Relaxed structures from a DFT study of CH2NH2 adsorbed on Al/Rh-terminated RhAl(110)

They can include metastable forms and reference structures, such as a clean host or a free molecule. Learned potentials proposed many of the starting structures, and made any amorphous part.

A slab (Al32CH4NRh32), relaxed in rev-vdW-DF2 with the first 32 atoms held:
70
Lattice="10.3569 0 0 -3.4523 9.7646 0 0 0 22.5" pbc="T T F"
Rh 0.863 1.221 6
Al 3.452 1.221 6
Rh 6.042 1.221 6
Al 8.631 1.221 6
Al 0 3.662 6
Rh 2.589 3.662 6
Al 5.178 3.662 6
Rh 7.768 3.662 6
Rh -0.863 6.103 6
Al 1.726 6.103 6
Rh 4.315 6.103 6
Al 6.905 6.103 6
Al -1.726 8.544 6
Rh 0.863 8.544 6
Al 3.452 8.544 6
Rh 6.042 8.544 6
Al 0 0 8.114
Rh 2.589 0 8.114
Al 5.178 0 8.114
Rh 7.768 0 8.114
Rh -0.863 2.441 8.114
Al 1.726 2.441 8.114
Rh 4.315 2.441 8.114
Al 6.905 2.441 8.114
Al -1.726 4.882 8.114
Rh 0.863 4.882 8.114
Al 3.452 4.882 8.114
Rh 6.042 4.882 8.114
Rh -2.589 7.324 8.114
Al 0 7.324 8.114
Rh 2.589 7.324 8.114
Al 5.179 7.324 8.114
Rh 0.869 1.215 10.18
Al 3.448 1.214 10.237
Rh 6.045 1.229 10.203
Al 8.63 1.222 10.245
Al 0 3.661 10.235
Rh 2.582 3.668 10.18
Rh 7.744 3.663 10.205
Rh -0.865 6.105 10.184
Al 1.73 6.106 10.245
Rh 4.34 6.09 10.189
Al -1.725 8.546 10.248
Rh 0.861 8.545 10.185
Al 3.45 8.54 10.24
Rh 6.044 8.542 10.185
Al 5.178 3.661 10.274
Al 6.907 6.106 10.261
Rh -0.856 2.45 12.225
Rh 4.279 2.421 12.232
Rh 2.587 7.325 12.244
Rh 4.312 9.756 12.242
Rh 2.584 0.001 12.256
Rh 0.858 4.885 12.251
Rh -2.582 7.337 12.255
Al -0.001 0.012 12.426
Al 1.713 2.438 12.443
Al -1.722 4.882 12.363
Al 3.433 4.887 12.407
Rh 6.005 4.91 12.364
Al 0.006 7.332 12.442
Al 5.167 7.328 12.434
Al 1.721 9.757 12.426
Al 6.928 2.431 12.592
C 6.441 4.404 14.415
N 6.708 2.922 14.55
H 7.295 4.944 14.84
H 5.872 2.44 14.902
H 5.552 4.672 14.998
H 7.485 2.712 15.187

A slab (Al32CH4NRh32), relaxed in rev-vdW-DF2 with the first 32 atoms held:
70
Lattice="10.3569 0 0 -3.4523 9.7646 0 0 0 22.5" pbc="T T F"
Rh 0.863 1.221 6
Al 3.452 1.221 6
Rh 6.042 1.221 6
Al 8.631 1.221 6
Al 0 3.662 6
Rh 2.589 3.662 6
Al 5.178 3.662 6
Rh 7.768 3.662 6
Rh -0.863 6.103 6
Al 1.726 6.103 6
Rh 4.315 6.103 6
Al 6.905 6.103 6
Al -1.726 8.544 6
Rh 0.863 8.544 6
Al 3.452 8.544 6
Rh 6.042 8.544 6
Al 0 0 8.114
Rh 2.589 0 8.114
Al 5.178 0 8.114
Rh 7.768 0 8.114
Rh -0.863 2.441 8.114
Al 1.726 2.441 8.114
Rh 4.315 2.441 8.114
Al 6.905 2.441 8.114
Al -1.726 4.882 8.114
Rh 0.863 4.882 8.114
Al 3.452 4.882 8.114
Rh 6.042 4.882 8.114
Rh -2.589 7.324 8.114
Al 0 7.324 8.114
Rh 2.589 7.324 8.114
Al 5.179 7.324 8.114
Rh 0.838 1.228 10.186
Al 3.459 1.215 10.244
Rh 6.046 1.22 10.188
Rh 7.784 3.64 10.186
Rh 2.566 3.682 10.196
Al 5.178 3.662 10.241
Rh -0.837 6.088 10.196
Rh 4.308 6.109 10.184
Al 6.898 6.107 10.244
Al -1.725 8.544 10.241
Rh 0.871 8.539 10.184
Rh 6.039 8.548 10.188
Al 8.627 1.215 10.271
Al -0.001 3.661 10.272
Al 1.731 6.109 10.279
Al 3.456 8.549 10.256
Rh 4.33 2.45 12.248
Rh 6.021 4.879 12.244
Rh -2.585 7.34 12.248
Rh -0.859 9.744 12.244
Rh 7.777 0.013 12.271
Al 1.791 2.374 12.333
Al 8.548 4.92 12.333
Rh 2.598 7.335 12.271
Al -0.001 0.018 12.448
Al 5.178 0.014 12.436
Al 6.923 2.446 12.449
Rh -0.807 2.523 12.412
Rh 0.833 4.837 12.382
Al 3.451 4.888 12.416
Al 0.006 7.323 12.416
Al 5.192 7.327 12.435
C -0.384 3.078 14.459
N 0.457 4.312 14.49
H 0.154 2.265 14.962
H 9.031 3.265 14.988
H 1.348 4.159 14.971
H -0.017 5.087 14.961
